Relaxed surfaces of SrCsRu3IrAs4 (Pmm2)

Miller indices refer to the conventional cell with roughly a = 4.1 Å, b = 4.1 Å, c = 13.3 Å. A slab's termination, or an adsorbate's site, needn't be the most stable one. Unless it was free, the lattice is the bulk crystal's, which may come from another functional.

A (001) slab (8 As, 2 Cs, 2 Ir, 6 Ru and 2 Sr atoms), relaxed in r2SCAN with the first 6 atoms held:
20
Lattice="5.8087 0 0 0.0139 5.8087 0 0 0 29.5989" pbc="T T F"
As 2.904 0 13.073
As 0.007 2.904 13.073
Sr 0 0 14.721
Sr 2.911 2.904 14.721
As 2.904 0 16.463
As 0.007 2.904 16.463
Cs 2.904 0 8.498
As 0 0 10.539
As 2.911 2.904 10.539
Ru 1.452 1.456 11.824
Ru 4.364 1.456 11.829
Ru 1.459 4.353 11.829
Ru 4.371 4.353 11.824
Ru 1.458 1.45 17.738
Ir 4.359 1.451 17.735
Ir 1.463 4.357 17.735
Ru 4.365 4.359 17.738
As 0 0 19.064
As 2.911 2.904 19.064
Cs 0.007 2.904 21.078

A (011) slab (12 As, 3 Cs, 3 Ir, 9 Ru and 3 Sr atoms), relaxed in r2SCAN with the first 10 atoms held:
30
Lattice="4.1025 0 0 0 13.8437 0 0 0 27.1531" pbc="T T F"
As 2.051 0.159 12.117
As 0 6.424 12.321
Ru 0 12.784 12.496
Ru 2.051 5.195 12.703
Sr 0 2.433 13.563
Cs 2.051 9.28 13.586
Ir 2.051 13.399 14.458
Ru 0 5.811 14.665
As 0 12.138 14.85
As 2.051 4.617 15.036
As 2.051 12.779 8.174
As 0 4.821 8.366
Ru 0 11.709 8.708
Ru 2.051 3.803 8.88
Cs 2.051 7.942 9.367
Sr 0 1.085 9.505
Ir 2.051 12.186 10.544
Ru 0 4.546 10.744
As 0 10.895 10.957
As 2.051 3.349 11.194
As 2.051 1.502 15.829
Ru 0 0.279 16.327
As 0 7.637 16.273
Ru 2.051 6.377 16.663
Sr 0 3.622 17.81
Cs 2.051 10.798 17.842
Ir 2.051 1.053 18.128
Ru 0 6.951 18.548
As 0 0.151 18.831
As 2.051 5.879 19.001

A (101) slab (12 As, 3 Cs, 3 Ir, 9 Ru and 3 Sr atoms), relaxed in r2SCAN with the first 10 atoms held:
30
Lattice="4.1123 0 0 0 13.8408 0 0 0 27.1297" pbc="T T F"
As 2.056 13.69 12.108
As 0 7.427 12.312
Ir 0 1.064 12.485
Ru 2.056 8.651 12.692
Cs 2.056 4.573 13.574
Sr 0 11.419 13.551
Ru 2.056 0.461 14.446
Ru 0 8.049 14.653
As 0 1.718 14.836
As 2.056 9.237 15.022
As 2.056 1.066 8.149
As 0 8.991 8.364
Ir 0 2.092 8.728
Ru 2.056 10.007 8.87
Cs 2.056 5.818 9.296
Sr 0 12.766 9.448
Ru 2.056 1.651 10.553
Ru 0 9.297 10.736
As 0 2.955 10.951
As 2.056 10.495 11.175
As 2.056 12.404 15.881
As 0 6.219 16.259
Ir 0 13.626 16.354
Ru 2.056 7.472 16.643
Sr 0 10.132 17.621
Cs 2.056 3.199 17.774
Ru 2.056 12.914 18.177
Ru 0 6.95 18.527
As 0 0.058 18.784
As 2.056 8.02 18.973

A (112) slab (16 As, 4 Cs, 4 Ir, 12 Ru and 4 Sr atoms), relaxed in r2SCAN with the first 18 atoms held:
40
Lattice="5.8087 0 0 -0.0139 14.4388 0 0 0 26.2493" pbc="T T F"
As 2.904 10.603 11.101
Ir 1.463 1.016 11.647
Ru 4.367 1.021 11.649
Cs 0.007 4.964 11.796
Sr 0 12.112 11.764
Ru 1.456 8.874 11.928
Ru 4.36 8.879 11.93
As 2.904 13.706 12.465
As 2.911 7.116 12.741
As 0.014 1.641 13.508
As 0.007 9.435 13.76
Ru 1.456 14.291 14.308
Ir 4.36 14.287 14.306
Sr 2.911 10.943 14.423
Cs 2.918 3.796 14.455
Ru 1.463 7.711 14.589
Ru 4.367 7.706 14.587
As 0.007 12.538 15.124
As 0.06 3.563 8.199
As 0.009 11.569 8.384
Cs 2.933 6.094 8.543
Sr 2.929 13.261 8.967
Ru 1.614 2.051 9.087
Ir 4.259 2.089 9.077
Ru 1.541 10.037 9.279
Ru 4.279 10.042 9.283
As 0.009 0.361 9.787
As 0.003 8.32 10.05
As 2.923 2.861 10.917
As 0.016 5.878 15.272
As 2.925 0.422 16.209
As 2.925 8.302 16.433
Ir 1.523 12.982 16.858
Ru 4.45 13.123 16.912
Ru 1.307 6.627 17.173
Ru 4.545 6.631 17.173
Sr 0.048 9.827 17.2
Cs 0.045 2.608 17.712
As 3.047 11.467 17.813
As 2.929 5.171 18.059

A (113) slab (20 As, 5 Cs, 5 Ir, 15 Ru and 5 Sr atoms), relaxed in r2SCAN with the first 18 atoms held:
50
Lattice="5.8087 0 0 2.8836 15.8321 0 0 0 28.2077" pbc="T T F"
As 5.823 4.359 11.909
Ir 4.36 12.763 12.23
Ru 7.264 12.767 12.233
As 5.816 10.902 12.743
Cs 5.83 0.798 13.04
As 2.918 6.473 13.302
Ru 1.47 4.63 13.827
Ru 4.374 4.635 13.83
Sr 5.823 7.849 14.209
As 2.911 13.067 14.17
As 2.925 2.76 14.334
Ru 4.367 11.168 14.658
Ir 7.271 11.164 14.655
As 2.918 9.303 15.168
Cs 5.816 15.031 15.465
As 5.83 4.875 15.727
Ru 1.476 3.036 16.255
Ru 4.381 3.032 16.252
Cs 5.832 4.613 7.966
As 2.931 9.657 8.457
Ru 4.495 8.046 9.178
Ru 7.17 8.049 9.176
As 0.077 0.144 9.298
Sr 5.841 11.223 9.264
As 2.926 6.155 9.437
Ru 4.51 14.311 9.913
Ir 7.168 14.355 9.917
As 2.908 12.515 10.28
Cs 2.938 2.358 10.518
As 5.833 8.126 11.147
Ru 1.476 6.229 11.376
Ru 4.369 6.236 11.38
Sr 2.921 9.48 11.781
As 5.82 14.715 11.865
As 5.838 1.11 16.628
Sr 2.935 6.232 16.606
As 5.814 11.462 16.61
Ir 4.354 9.569 17.088
Ru 7.274 9.57 17.083
As 5.826 7.643 17.287
As 2.939 3.264 18.167
Ru 1.318 1.504 18.628
Ru 4.558 1.505 18.63
Cs 2.921 13.336 18.561
As 2.911 9.592 19.043
Sr 5.868 4.543 19.176
Ir 1.478 7.608 19.154
Ru 4.484 7.716 19.227
As 5.822 15.763 19.288
As 3.028 5.971 19.878

A (214) slab (28 As, 7 Cs, 7 Ir, 21 Ru and 7 Sr atoms), relaxed in r2SCAN with the first 24 atoms held:
70
Lattice="9.191 0 0 3.6624 15.1211 0 0 0 27.3126" pbc="T T F"
Cs 2.738 10.602 11.74
Ru 1.822 6.535 11.899
As 9.173 8.101 12.079
Ir 2.747 0.03 12.362
As 0.907 1.588 12.547
Sr 3.662 3.556 12.504
As 6.418 5.442 12.506
Ru 4.578 6.976 12.704
As 11.005 13.996 13.004
Ru 5.502 0.471 13.167
Cs 8.249 11.494 13.344
Ru 7.334 7.426 13.503
As 5.494 8.993 13.683
Ir 8.258 0.921 13.967
Sr 9.173 4.447 14.108
As 2.738 6.333 14.111
As 6.418 2.479 14.152
Ru 10.089 7.867 14.309
As 7.325 14.887 14.609
Ru 1.822 1.363 14.772
Cs 4.569 12.385 14.949
Ru 3.654 8.318 15.108
As 11.005 9.884 15.288
Ir 4.578 1.813 15.572
Cs 10.384 8.495 8.208
As 3.692 11.62 8.196
Ru 11.084 13.027 8.497
As 7.477 6.073 8.869
Ru 9.448 4.68 8.985
Sr 1.931 1.587 9.246
As 4.506 3.694 9.182
Ir 4.639 13.433 9.345
As 11.988 15.056 9.313
Ru 2.651 5.015 9.642
As 9.111 12.404 9.678
Cs 6.417 9.632 9.885
Ru 7.192 13.83 10.023
Ru 5.539 5.553 10.226
As 3.667 7.1 10.446
Sr 7.29 2.655 10.688
Ir 10.117 14.321 10.764
As 4.58 0.7 10.917
Ru 8.262 6.059 11.096
As 10.073 4.443 11.203
As 5.477 13.052 11.522
Ru 3.643 14.728 11.588
As 2.775 3.437 15.51
Sr 5.495 5.322 15.692
As 8.247 7.191 15.691
Ru 6.397 8.712 15.896
As 9.174 0.79 16.249
Ru 7.339 2.363 16.373
Ru 9.149 9.171 16.717
As 7.346 10.826 16.677
Cs 10.145 13.343 16.845
Ir 0.998 2.9 17.007
Sr 1.797 6.26 17.32
As 4.538 8.057 17.327
As 8.346 4.31 17.482
Ru 2.661 9.583 17.581
Ru 3.495 3.253 17.745
As 5.439 1.746 17.833
Ru 5.63 10.019 18.235
Ir 6.21 3.966 18.392
Cs 6.127 14.476 18.536
As 3.786 11.384 18.558
As 4.292 5.179 18.899
Sr 7.161 7.163 18.875
As 9.945 8.83 18.931
Ru 7.964 10.272 18.89

A (223) slab (32 As, 8 Cs, 8 Ir, 24 Ru and 8 Sr atoms), relaxed in r2SCAN with the first 33 atoms held:
80
Lattice="5.8087 0 0 2.8836 27.8365 0 0 0 27.9812" pbc="T T F"
As 5.802 24.463 11.834
Ir 1.463 1.509 11.914
Ru 4.367 1.513 11.916
As 5.809 16.682 12.328
Sr 2.897 26.028 12.35
As 2.911 7.685 12.421
Ru 4.353 22.821 12.822
Ru 7.257 22.827 12.824
As 5.802 27.683 12.895
Cs 2.904 18.916 13.064
As 5.816 10.09 13.213
Ir 4.36 14.972 13.293
Ru 7.264 14.977 13.295
As 5.823 2.309 13.707
Sr 2.911 11.656 13.729
As 5.809 21.149 13.8
Ru 4.367 8.448 14.201
Ru 1.463 8.454 14.203
As 5.816 13.31 14.274
Cs 2.918 4.544 14.443
As 2.904 23.554 14.593
Ru 1.47 0.604 14.674
Ir 4.374 0.6 14.673
As 2.911 15.773 15.086
Sr 5.809 25.119 15.108
As 5.823 6.776 15.179
Ru 4.36 21.918 15.582
Ru 7.264 21.912 15.58
As 2.904 26.773 15.654
Cs 5.816 18.007 15.823
As 2.918 9.181 15.972
Ir 1.463 14.063 16.052
Ru 4.367 14.068 16.053
As 5.872 3.745 8.254
Cs 2.938 6.254 8.572
As 2.906 25.164 9.042
Ru 1.613 2.311 9.272
Ir 4.265 2.349 9.257
Sr 5.826 26.909 9.467
As 2.943 17.117 9.56
Cs 5.825 19.693 9.73
As 5.821 8.602 9.77
As 5.819 0.687 10.121
Ru 4.439 23.722 10.075
Ru 7.175 23.727 10.078
As 2.918 10.917 10.371
Ru 4.477 15.702 10.618
Ir 7.166 15.732 10.602
Sr 5.834 12.594 10.827
As 2.925 3.276 11.019
As 2.9 22.086 11.007
Ru 1.475 9.377 11.394
Ru 4.355 9.371 11.393
As 2.901 14.103 11.522
Cs 5.826 5.423 11.683
As 2.913 20.153 16.427
As 2.925 1.341 16.512
Sr 5.837 10.761 16.462
As 2.93 12.281 16.79
Ru 1.463 7.57 16.972
Ru 4.399 7.586 16.977
Ir 4.424 27.367 17.338
As 5.822 22.673 17.366
Ru 7.338 27.51 17.377
As 2.94 5.864 17.882
As 5.825 14.677 17.921
Cs 5.862 3.409 18.03
Sr 2.945 24.267 17.979
Ru 4.204 21.07 18.252
Ru 7.442 21.074 18.253
As 5.941 25.95 18.442
Ir 4.377 12.814 18.6
Ru 1.589 12.922 18.624
As 5.848 8.422 18.744
Cs 2.934 17.107 19.069
Sr 2.955 9.802 19.33
As 5.825 19.696 19.263
Ru 1.647 6.887 19.611
Ru 4.237 6.888 19.61
As 5.93 11.423 19.723

A (223) slab (32 As, 8 Cs, 8 Ir, 24 Ru and 8 Sr atoms), relaxed in r2SCAN with the first 33 atoms held:
80
Lattice="5.8087 0 0 2.8836 27.8365 0 0 0 27.9812" pbc="T T F"
As 5.802 24.463 11.834
Ir 1.463 1.509 11.914
Ru 4.367 1.513 11.916
As 5.809 16.682 12.328
Sr 2.897 26.028 12.35
As 2.911 7.685 12.421
Ru 4.353 22.821 12.822
Ru 7.257 22.827 12.824
As 5.802 27.683 12.895
Cs 2.904 18.916 13.064
As 5.816 10.09 13.213
Ir 4.36 14.972 13.293
Ru 7.264 14.977 13.295
As 5.823 2.309 13.707
Sr 2.911 11.656 13.729
As 5.809 21.149 13.8
Ru 4.367 8.448 14.201
Ru 1.463 8.454 14.203
As 5.816 13.31 14.274
Cs 2.918 4.544 14.443
As 2.904 23.554 14.593
Ru 1.47 0.604 14.674
Ir 4.374 0.6 14.673
As 2.911 15.773 15.086
Sr 5.809 25.119 15.108
As 5.823 6.776 15.179
Ru 4.36 21.918 15.582
Ru 7.264 21.912 15.58
As 2.904 26.773 15.654
Cs 5.816 18.007 15.823
As 2.918 9.181 15.972
Ir 1.463 14.063 16.052
Ru 4.367 14.068 16.053
As 5.871 3.703 8.229
Cs 2.935 6.269 8.391
Ru 1.322 10.201 8.875
Ru 4.516 10.202 8.875
As 2.906 25.162 9.039
Ir 4.262 2.324 9.249
Ru 1.615 2.286 9.265
Sr 5.826 26.901 9.457
As 2.952 17.173 9.556
As 5.822 8.391 9.723
Cs 5.83 19.706 9.722
As 5.819 0.673 10.128
Ru 4.439 23.722 10.075
Ru 7.176 23.728 10.078
As 2.92 11.027 10.466
Sr 5.835 12.609 10.635
Ru 4.477 15.748 10.607
Ir 7.175 15.79 10.595
As 2.925 3.272 11.005
As 2.901 22.087 11.007
Ru 1.461 9.346 11.433
Ru 4.368 9.341 11.432
As 2.9 14.162 11.508
Cs 5.825 5.414 11.675
As 2.913 20.154 16.428
As 2.925 1.343 16.514
Sr 5.845 10.768 16.451
As 2.935 12.291 16.799
Ru 1.464 7.534 17.006
Ru 4.393 7.547 17.011
Ir 4.422 27.371 17.339
As 5.821 22.671 17.366
Ru 7.34 27.512 17.377
Cs 5.856 3.515 17.758
As 2.935 5.993 17.934
As 5.825 14.663 17.933
Sr 2.943 24.264 17.975
Ru 4.204 21.068 18.253
Ru 7.44 21.071 18.254
As 5.94 25.952 18.439
Ir 4.409 12.777 18.585
Ru 1.566 12.899 18.606
As 5.843 8.165 18.786
Cs 2.932 17.062 19.062
Sr 2.969 9.806 19.183
As 5.824 19.692 19.262
As 5.948 11.292 19.61

A (110) slab (16 As, 4 Cs, 4 Ir, 12 Ru and 4 Sr atoms), relaxed in r2SCAN with the first 14 atoms held:
40
Lattice="5.8087 0 0 0 13.2189 0 0 0 27.9974" pbc="T T F"
Ir 1.463 3.024 12.547
Ru 4.367 3.029 12.547
Ru 1.463 10.337 12.547
Ru 4.367 10.331 12.547
Sr 0.014 0.011 13.999
As 2.918 1.752 13.999
As 0.014 4.345 13.999
Cs 2.918 6.698 13.999
As 0.014 9.049 13.999
As 2.918 11.581 13.999
Ru 1.47 3.029 15.451
Ir 4.374 3.024 15.451
Ru 1.47 10.331 15.451
Ru 4.374 10.337 15.451
Sr 5.772 0.03 8.186
As 2.806 1.553 8.237
As 2.883 11.692 8.227
Ir 4.323 2.601 9.727
Ru 1.374 2.702 9.742
Ru 1.37 10.609 9.686
Ru 4.417 10.627 9.686
Cs 5.794 6.667 10.356
As 2.907 4.176 10.948
As 2.905 9.208 10.961
Sr 2.893 13.211 11.115
As 5.798 1.59 11.27
As 0.001 11.712 11.254
As 2.911 4.483 16.81
As 2.922 8.897 16.766
As 0.019 1.763 16.947
Cs 0.011 6.712 16.933
As 0.016 11.576 16.933
Sr 2.897 0.058 17.337
Ir 1.561 3.121 18.244
Ru 4.234 3.085 18.217
Ru 1.618 10.281 18.252
Ru 4.216 10.286 18.252
As 5.771 4.136 19.637
As 0.01 9.31 19.655
Cs 2.897 6.672 20.149

A (123) slab (28 As, 7 Cs, 7 Ir, 21 Ru and 7 Sr atoms), relaxed in r2SCAN with the first 28 atoms held:
70
Lattice="9.1779 0 0 1.825 14.323 0 0 0 27.6739" pbc="T T F"
Ru 3.676 8.479 11.852
As 2.755 13.463 11.94
As 7.353 1.887 12.09
Cs 4.598 4.413 12.147
Sr 5.51 11.502 12.117
As 1.843 6.936 12.204
As 8.265 9.627 12.331
Ir 5.519 0.314 12.429
Ru 6.432 8.119 12.698
Ru 10.099 14.288 13.279
Ru 9.187 7.771 13.548
As 8.265 12.755 13.636
As 3.685 1.179 13.786
Cs 0.93 3.705 13.844
Sr 1.843 10.794 13.814
As 7.353 6.228 13.901
As 4.598 8.919 14.028
Ir 3.676 13.929 14.126
Ru 2.764 7.412 14.394
Ru 6.432 13.58 14.976
Ru 5.519 7.063 15.245
As 4.598 12.048 15.333
As 9.195 0.472 15.483
Cs 6.44 2.997 15.54
Sr 7.353 10.086 15.51
As 3.685 5.521 15.597
As 10.108 8.212 15.724
Ir 9.187 13.222 15.822
Cs 2.996 6.028 8.36
As 8.35 0.483 8.532
Ru 1.124 1.914 8.467
As 5.416 3.002 8.642
Ru 2.105 9.975 8.743
Sr 3.76 13.08 8.716
As 9.316 8.576 8.791
As 6.352 10.967 8.817
Ir 3.585 1.683 9.161
Ru 4.502 9.708 9.425
Ru 6.473 1.312 9.859
Cs 8.229 5.161 10.129
Ru 7.382 9.249 10.081
Sr 9.145 12.18 10.154
As 6.444 14.098 10.23
As 5.511 7.731 10.467
As 1.847 2.626 10.562
Ir 9.165 0.99 10.734
As 2.743 10.47 10.915
Ru 10.107 8.856 11
Ru 2.785 0.613 11.626
Ru 8.265 6.722 16.068
As 10.111 11.197 16.728
Ru 2.772 12.855 16.663
Ru 1.841 6.36 16.946
As 9.218 4.706 17.074
As 7.35 13.962 17.225
As 6.436 7.579 17.425
Cs 2.834 2.219 17.555
Sr 3.71 9.477 17.558
Ir 5.495 12.389 17.568
Ru 4.568 6.064 17.832
Ru 8.312 11.921 18.169
Ru 7.525 5.712 18.541
As 6.502 10.64 18.839
Ir 1.627 11.656 18.87
As 3.578 13.056 18.905
As 5.69 4.377 18.994
Sr 9.152 8.637 18.96
As 2.665 6.885 19.119
Ru 9.848 5.476 19.22
Cs 8.076 1.305 19.282

A (023) slab (24 As, 6 Cs, 6 Ir, 18 Ru and 6 Sr atoms), relaxed in r2SCAN with the first 24 atoms held:
60
Lattice="4.1025 0 0 0 29.1745 0 0 0 28.6304" pbc="T T F"
Ru 0 6.964 12.459
Ru 2.051 21.546 12.461
As 2.051 16.477 12.557
Cs 2.051 25.713 12.786
As 2.051 5.831 12.987
Ir 2.051 0.737 13.095
Ru 0 15.32 13.097
Sr 0 18.925 13.684
As 0 28.715 13.654
As 0 8.995 13.78
Ru 2.051 7.828 14.324
Ru 0 22.421 14.322
As 2.051 2.759 14.421
Cs 2.051 11.995 14.649
As 2.051 21.288 14.851
Ru 0 1.602 14.961
Ir 2.051 16.194 14.959
Sr 0 5.207 15.547
As 0 14.997 15.517
As 0 24.452 15.643
Ru 0 8.703 16.185
Ru 2.051 23.285 16.188
As 2.051 18.216 16.284
Cs 2.051 27.452 16.512
As 0 20.598 8.211
As 2.051 14.731 8.814
Ru 2.051 19.654 8.858
Cs 2.051 23.8 8.943
Ru 0 13.745 9.485
Ir 2.051 28.079 9.611
Sr 0 17.041 9.842
As 0 26.963 9.941
As 0 6.991 10.048
Cs 2.051 10.156 10.621
Ru 0 20.623 10.606
As 2.051 1.04 10.663
Ru 2.051 6.029 10.657
Ir 2.051 14.466 11.243
As 2.051 19.505 11.214
Ru 0 29.01 11.291
Sr 0 3.374 11.72
As 0 13.245 11.824
As 0 22.688 11.913
As 2.051 7.553 16.691
Ir 2.051 2.634 16.798
Ru 0 17.06 16.841
As 0 1.435 17.373
As 0 10.726 17.536
Sr 0 20.589 17.721
Ru 0 24.005 17.997
Ru 2.051 9.527 18.073
Ru 0 3.608 18.426
As 2.051 4.652 18.412
Ir 2.051 18 18.6
As 2.051 22.987 18.556
Cs 2.051 13.951 18.703
Sr 0 7.133 19.198
As 0 17.142 19.364
Ru 0 10.292 19.877
As 2.051 9.247 20.459

A (124) slab (28 As, 7 Cs, 7 Ir, 21 Ru and 7 Sr atoms), relaxed in r2SCAN with the first 24 atoms held:
70
Lattice="9.1779 0 0 -3.6852 15.1262 0 0 0 27.3217" pbc="T T F"
Cs -0.913 4.513 11.743
Ru -1.834 8.587 11.906
As 5.51 7.015 12.083
Ru -0.921 15.093 12.369
As 2.755 9.674 12.511
Sr 0 11.561 12.508
As -2.755 13.53 12.552
Ru 0.921 8.135 12.706
As 7.353 1.117 13.009
Ir 1.834 14.642 13.17
Cs 4.598 3.62 13.35
Ru 3.676 7.693 13.512
As 1.843 6.121 13.689
Ru 4.589 14.199 13.976
As -0.913 8.781 14.117
Sr 5.51 10.668 14.115
As 2.755 12.637 14.158
Ru 6.432 7.241 14.312
As 3.685 0.223 14.616
Ir -1.834 13.748 14.777
Cs 0.93 2.726 14.956
Ru 0.009 6.8 15.119
As 7.353 5.228 15.296
Ru 0.921 13.306 15.582
Cs 6.736 6.533 8.189
As 0.136 3.532 8.265
Ir 7.471 2.202 8.616
As 3.815 9.017 8.873
Ru 5.775 10.426 8.988
As 0.845 11.41 9.18
As 8.311 0.087 9.29
Ru 1.049 1.653 9.34
Sr -1.707 13.524 9.259
Ru -1.011 10.09 9.637
As 5.456 2.743 9.743
Cs 2.794 5.481 9.915
Ir 3.547 1.296 10.024
Ru 1.879 9.554 10.228
As 0.006 8.01 10.451
Sr 3.616 12.474 10.685
Ru 6.452 0.797 10.781
As 0.908 14.416 10.92
Ru 4.599 9.053 11.099
As 6.403 10.676 11.204
As 1.824 2.058 11.532
Ir -0.009 0.379 11.558
As -0.868 11.667 15.511
As 4.599 7.929 15.703
Sr 1.865 9.811 15.75
Ru 2.759 6.387 15.897
As 5.511 14.325 16.248
Ir 3.702 12.719 16.381
As 3.718 4.281 16.679
Ru 5.507 5.946 16.727
Cs 6.506 1.756 16.837
Ru -2.612 12.226 17.015
As 0.91 7.038 17.335
Sr -1.798 8.847 17.36
Ru -0.966 5.51 17.587
As 4.732 10.813 17.563
Ir -0.064 11.72 17.737
As 1.779 13.34 17.824
Ru 1.996 5.068 18.233
Cs 2.53 0.583 18.546
Ru 2.653 11.251 18.549
As 0.154 3.7 18.555
Ru 4.33 4.825 18.897
As 6.316 6.262 18.943
Sr 3.536 7.907 18.869
As 0.807 9.898 18.992
